Relaxed point defects in ScInY2N4 (P2/c)

Each is one defect in a periodic cell, named by the atoms that it adds and removes. Nearby atoms may have rearranged, and its site needn't be the most stable one. Unless it was free, the lattice is the bulk crystal's, which may come from another functional.

In in place of one N atom (In9N31Sc8Y16, charge +2), relaxed in r2SCAN:
64
Lattice="-3.7893 6.7386 -5.5023 -3.7893 -6.7386 -5.5023 -11.5131 0 -0.0284" pbc="T T T"
Y -16.715 -0.835 -9.658
Sc -7.995 0.749 -9.745
Y -10.954 -0.814 -9.612
Sc -13.855 0.832 -9.642
N -10.004 0.683 -8.359
N -7.019 2.333 -8.448
N -10.019 -2.53 -8.27
N -15.647 0.783 -8.274
N -12.872 2.533 -8.276
N -7.199 -0.819 -8.235
N -12.931 -0.739 -8.17
N -15.809 -2.475 -8.143
In -8.713 1.813 -7.19
In -9.046 -4.164 -6.868
Y -11.906 -2.516 -6.866
Y -6.168 -2.545 -6.853
Y -6.044 0.763 -6.889
Y -11.907 0.877 -6.869
In -14.774 2.515 -6.905
Y -6.087 4.18 -6.946
Y -11.973 4.259 -6.87
In -14.837 -4.261 -6.833
Sc -9.022 -0.987 -6.842
Sc -14.794 -0.795 -6.813
In -9.083 3.919 -6.01
N -13.953 -5.991 -5.558
N -13.862 -2.496 -5.551
N -13.907 4.25 -5.552
N -5.213 5.89 -5.557
N -8.156 -5.922 -5.489
N -10.94 -4.226 -5.488
N -8.119 -2.538 -5.524
N -10.921 -0.779 -5.528
N -5.123 -0.797 -5.483
N -8.13 0.561 -5.516
N -13.925 0.808 -5.475
N -5.243 2.493 -5.484
N -11.004 6.074 -5.482
N -5.221 -4.246 -5.429
N -10.996 2.592 -5.407
Y -12.87 -4.216 -4.173
Y -12.89 -0.83 -4.153
Sc -4.226 0.879 -4.182
Y -7.151 -4.215 -4.106
In -10.027 -2.502 -4.123
In -4.26 -2.492 -4.102
Y -7.154 -0.867 -4.128
Sc -10.044 0.831 -4.138
Y -12.925 2.547 -4.127
Y -7.124 2.458 -4.117
In -4.28 4.232 -4.136
In -10.196 4.345 -3.719
N -11.899 0.797 -2.795
N -6.185 0.878 -2.836
N -9.104 2.516 -2.807
N -3.36 2.495 -2.781
N -11.974 -2.503 -2.744
N -9.178 -0.776 -2.747
N -3.411 -0.773 -2.71
N -6.164 -2.321 -2.585
Sc -5.287 -0.411 -1.544
Sc -11.01 -0.832 -1.432
Y -2.361 0.842 -1.374
Y -8.203 0.864 -1.388

In in place of one N atom (In9N31Sc8Y16, charge +4), loosely relaxed in r2SCAN:
64
Lattice="-3.7893 6.7386 -5.5023 -3.7893 -6.7386 -5.5023 -11.5131 0 -0.0284" pbc="T T T"
Sc -8.02 0.718 -9.719
Y -16.693 -0.867 -9.647
Y -10.935 -0.82 -9.627
Sc -13.828 0.826 -9.636
N -9.986 0.67 -8.35
N -15.665 0.765 -8.303
N -12.888 2.476 -8.315
N -7.099 2.464 -8.31
N -15.835 -2.503 -8.152
N -10.001 -2.498 -8.248
N -12.917 -0.789 -8.204
N -7.188 -0.803 -8.239
In -8.88 1.96 -7.157
Y -12.075 4.207 -6.967
In -9.031 -4.132 -6.878
Y -6.173 -2.543 -6.856
Sc -9.031 -0.96 -6.889
Y -11.933 0.837 -6.885
Y -6.106 0.806 -6.887
In -14.805 2.493 -6.921
Y -6.092 4.215 -6.945
In -14.843 -4.31 -6.761
Y -11.876 -2.538 -6.817
Sc -14.826 -0.792 -6.787
In -9.362 4.143 -5.936
N -13.875 -2.507 -5.551
N -13.876 4.233 -5.569
N -10.804 5.903 -5.578
N -13.913 -6.002 -5.492
N -8.133 -5.916 -5.515
N -10.951 -4.269 -5.469
N -8.116 -2.5 -5.521
N -10.909 -0.785 -5.526
N -5.141 -0.777 -5.502
N -8.133 0.734 -5.5
N -13.924 0.803 -5.496
N -10.892 2.545 -5.494
N -5.249 2.522 -5.488
N -5.175 5.922 -5.544
N -5.205 -4.261 -5.424
Y -7.151 -0.853 -4.16
Sc -4.223 0.909 -4.217
Y -12.894 -4.231 -4.147
Y -7.151 -4.216 -4.147
In -10.047 -2.511 -4.142
In -4.27 -2.488 -4.097
Y -12.9 -0.837 -4.149
Sc -10.039 0.798 -4.139
Y -12.907 2.535 -4.143
Y -7.122 2.481 -4.102
In -4.259 4.225 -4.146
In -10.163 4.209 -3.514
N -9.155 -0.784 -2.757
N -11.872 0.793 -2.796
N -6.177 0.895 -2.85
N -3.338 2.504 -2.806
N -11.975 -2.497 -2.731
N -3.404 -0.738 -2.734
N -9.075 2.474 -2.746
N -6.135 -2.489 -2.636
Sc -5.203 -0.339 -1.603
Sc -11.014 -0.834 -1.422
Y -8.175 0.844 -1.385
Y -2.334 0.863 -1.385

In in place of one N atom (In9N31Sc8Y16, charge -2), loosely relaxed in r2SCAN:
64
Lattice="-3.7893 6.7386 -5.5023 -3.7893 -6.7386 -5.5023 -11.5131 0 -0.0284" pbc="T T T"
Y -16.7 -0.848 -9.67
Sc -13.87 0.802 -9.661
Sc -8.013 0.789 -9.686
Y -10.911 -0.786 -9.579
N -7.059 2.384 -8.427
N -9.959 0.749 -8.33
N -15.684 0.797 -8.286
N -12.865 2.516 -8.279
N -15.804 -2.509 -8.181
N -10.016 -2.509 -8.236
N -7.191 -0.811 -8.241
N -12.993 -0.754 -8.14
In -8.947 2.131 -7.087
In -9.054 -4.151 -6.855
Y -11.929 -2.526 -6.852
Y -6.175 -2.523 -6.874
Sc -14.806 -0.794 -6.867
Y -11.966 0.839 -6.882
Y -6.152 0.821 -6.892
In -14.742 2.52 -6.91
Y -6.067 4.195 -6.943
In -14.834 -4.297 -6.822
Sc -9.043 -0.889 -6.817
Y -11.656 4.188 -6.788
In -8.548 4.194 -5.719
N -8.147 -2.503 -5.582
N -13.849 4.234 -5.557
N -13.946 -5.991 -5.516
N -8.185 -5.906 -5.523
N -5.217 -4.263 -5.484
N -10.947 -4.221 -5.485
N -13.885 -2.503 -5.542
N -10.925 -0.823 -5.532
N -5.168 -0.774 -5.541
N -8.185 0.638 -5.539
N -13.962 0.771 -5.497
N -5.175 2.491 -5.484
N -5.152 5.918 -5.531
N -11.027 6.128 -5.492
N -11.169 2.295 -5.397
Y -12.879 -4.228 -4.167
Sc -4.251 0.832 -4.217
Sc -10.09 0.854 -4.17
Y -7.182 -4.186 -4.139
In -10.002 -2.501 -4.09
In -4.303 -2.498 -4.11
Y -12.912 -0.842 -4.147
Y -7.192 -0.847 -4.142
Y -12.973 2.517 -4.141
In -4.278 4.234 -4.138
Y -7.086 2.476 -4.045
In -10.158 4.195 -3.769
N -6.272 -2.479 -2.944
N -6.185 0.841 -2.861
N -11.912 -2.506 -2.765
N -3.389 -0.735 -2.803
N -11.921 0.76 -2.768
N -3.393 2.502 -2.757
N -9.14 -0.824 -2.729
N -9.156 2.448 -2.681
Sc -5.248 -0.426 -1.549
Sc -10.965 -0.874 -1.419
Y -8.207 0.824 -1.402
Y -2.348 0.827 -1.377

In in place of one N atom (In9N31Sc8Y16, charge +3, atomic moments summing to 0.8 μB), loosely relaxed in r2SCAN:
64
Lattice="-3.7893 6.7386 -5.5023 -3.7893 -6.7386 -5.5023 -11.5131 0 -0.0284" pbc="T T T"
Y -16.698 -0.855 -9.656
Sc -8.004 0.735 -9.739
Y -10.941 -0.818 -9.62
Sc -13.839 0.822 -9.644
N -10 0.684 -8.352
N -7.056 2.399 -8.388
N -10.012 -2.514 -8.258
N -15.656 0.772 -8.292
N -12.878 2.507 -8.293
N -12.925 -0.767 -8.187
N -7.196 -0.803 -8.238
N -15.823 -2.489 -8.144
In -8.778 1.87 -7.174
In -9.039 -4.15 -6.873
Y -6.172 -2.544 -6.856
Sc -9.027 -0.981 -6.859
Y -6.066 0.783 -6.889
Y -11.923 0.858 -6.876
In -14.787 2.504 -6.913
Y -12.017 4.237 -6.917
Y -6.09 4.198 -6.945
In -14.84 -4.283 -6.797
Y -11.898 -2.528 -6.845
Sc -14.809 -0.795 -6.801
In -9.204 4.003 -5.99
N -13.871 -2.5 -5.55
N -13.892 4.24 -5.559
N -5.193 5.906 -5.551
N -13.928 -5.996 -5.522
N -8.144 -5.917 -5.5
N -10.944 -4.248 -5.478
N -8.119 -2.517 -5.522
N -10.918 -0.783 -5.528
N -5.131 -0.786 -5.494
N -8.134 0.641 -5.506
N -13.927 0.806 -5.485
N -5.248 2.509 -5.488
N -10.896 5.973 -5.52
N -5.214 -4.251 -5.428
N -10.952 2.58 -5.434
Y -12.876 -4.221 -4.161
Sc -4.225 0.892 -4.201
Y -7.151 -4.214 -4.126
In -10.037 -2.507 -4.129
In -4.269 -2.488 -4.098
Y -7.151 -0.857 -4.144
Y -12.896 -0.833 -4.149
Sc -10.047 0.811 -4.135
Y -12.92 2.538 -4.132
Y -7.125 2.471 -4.111
In -4.271 4.23 -4.139
In -10.189 4.273 -3.631
N -11.887 0.794 -2.791
N -6.183 0.891 -2.84
N -9.092 2.496 -2.777
N -3.351 2.501 -2.793
N -11.975 -2.5 -2.737
N -9.168 -0.774 -2.749
N -3.41 -0.753 -2.722
N -6.154 -2.371 -2.62
Sc -5.251 -0.379 -1.576
Sc -11.009 -0.832 -1.423
Y -2.35 0.85 -1.379
Y -8.187 0.855 -1.384

In in place of one N atom (In9N31Sc8Y16, charge +1, atomic moments summing to 0.8 μB), loosely relaxed in r2SCAN:
64
Lattice="-3.7893 6.7386 -5.5023 -3.7893 -6.7386 -5.5023 -11.5131 0 -0.0284" pbc="T T T"
Y -16.709 -0.843 -9.659
Sc -13.861 0.81 -9.654
Sc -8.002 0.771 -9.698
Y -10.941 -0.802 -9.614
N -7.052 2.353 -8.421
N -10.029 -2.52 -8.275
N -9.997 0.701 -8.346
N -15.666 0.785 -8.282
N -12.866 2.527 -8.283
N -15.81 -2.495 -8.167
N -12.964 -0.765 -8.179
N -7.201 -0.817 -8.233
In -8.846 1.91 -7.085
In -9.053 -4.136 -6.867
Y -11.925 -2.526 -6.874
Y -6.165 -2.537 -6.851
Y -11.946 0.848 -6.876
Y -6.093 0.785 -6.895
In -14.753 2.508 -6.916
Y -6.019 4.192 -6.941
In -14.834 -4.271 -6.828
Sc -9.032 -0.962 -6.833
Sc -14.802 -0.809 -6.85
Y -11.874 4.222 -6.82
In -8.8 4.112 -5.969
N -13.887 4.242 -5.551
N -13.951 -5.988 -5.535
N -8.155 -5.894 -5.494
N -10.946 -4.231 -5.491
N -13.873 -2.503 -5.548
N -8.117 -2.528 -5.527
N -10.925 -0.808 -5.534
N -5.149 -0.799 -5.5
N -8.148 0.563 -5.51
N -13.955 0.789 -5.491
N -5.239 2.503 -5.493
N -5.187 5.903 -5.546
N -11.008 6.081 -5.496
N -5.224 -4.241 -5.431
N -11.105 2.412 -5.424
Y -12.88 -4.224 -4.171
Y -12.903 -0.838 -4.158
Sc -10.08 0.83 -4.155
Sc -4.229 0.87 -4.213
Y -7.16 -4.216 -4.11
In -10.022 -2.506 -4.113
In -4.26 -2.492 -4.085
Y -7.162 -0.864 -4.12
Y -12.949 2.529 -4.128
Y -7.142 2.468 -4.122
In -4.278 4.234 -4.13
In -10.189 4.249 -3.781
N -6.21 0.892 -2.864
N -11.941 -2.505 -2.763
N -3.389 -0.723 -2.762
N -11.905 0.778 -2.779
N -9.127 2.477 -2.768
N -3.384 2.499 -2.773
N -9.161 -0.811 -2.731
N -6.114 -2.319 -2.571
Sc -5.253 -0.348 -1.583
Sc -10.975 -0.836 -1.425
Y -2.341 0.844 -1.372
Y -8.202 0.851 -1.396

In in place of one N atom (In9N31Sc8Y16, charge -1, atomic moments summing to 0.8 μB), loosely relaxed in r2SCAN:
64
Lattice="-3.7893 6.7386 -5.5023 -3.7893 -6.7386 -5.5023 -11.5131 0 -0.0284" pbc="T T T"
Y -16.694 -0.851 -9.67
Sc -13.856 0.792 -9.667
Sc -8.004 0.789 -9.681
Y -10.9 -0.781 -9.582
N -7.059 2.38 -8.422
N -9.966 0.747 -8.322
N -15.68 0.79 -8.292
N -12.869 2.516 -8.286
N -15.808 -2.508 -8.179
N -10.018 -2.51 -8.247
N -7.196 -0.811 -8.24
N -12.99 -0.755 -8.141
In -8.934 2.098 -7.062
In -9.053 -4.145 -6.859
Y -11.926 -2.526 -6.861
Y -6.17 -2.526 -6.869
Sc -14.804 -0.8 -6.867
Y -11.963 0.838 -6.883
Y -6.137 0.81 -6.901
In -14.742 2.512 -6.92
Y -6.037 4.192 -6.939
In -14.832 -4.296 -6.816
Sc -9.039 -0.902 -6.821
Y -11.732 4.196 -6.803
In -8.587 4.21 -5.749
N -8.134 -2.508 -5.564
N -13.864 4.233 -5.56
N -13.946 -5.993 -5.514
N -8.174 -5.903 -5.519
N -5.219 -4.256 -5.471
N -10.945 -4.229 -5.486
N -13.883 -2.503 -5.544
N -10.925 -0.82 -5.53
N -5.167 -0.78 -5.534
N -8.175 0.623 -5.528
N -13.97 0.779 -5.494
N -5.215 2.499 -5.493
N -5.158 5.917 -5.535
N -11.014 6.095 -5.508
N -11.165 2.314 -5.409
Y -12.88 -4.227 -4.17
Y -12.913 -0.845 -4.154
Sc -10.097 0.847 -4.163
Sc -4.243 0.849 -4.226
Y -7.167 -4.186 -4.125
In -10.009 -2.506 -4.1
In -4.293 -2.496 -4.101
Y -7.188 -0.851 -4.141
Y -12.968 2.519 -4.141
Y -7.117 2.469 -4.082
In -4.277 4.236 -4.133
In -10.163 4.184 -3.759
N -6.204 0.862 -2.861
N -11.924 -2.504 -2.768
N -6.235 -2.451 -2.845
N -3.394 -0.72 -2.803
N -11.918 0.762 -2.771
N -3.396 2.502 -2.767
N -9.148 -0.831 -2.724
N -9.155 2.44 -2.684
Sc -5.23 -0.405 -1.583
Sc -10.963 -0.858 -1.42
Y -8.193 0.831 -1.401
Y -2.341 0.835 -1.373
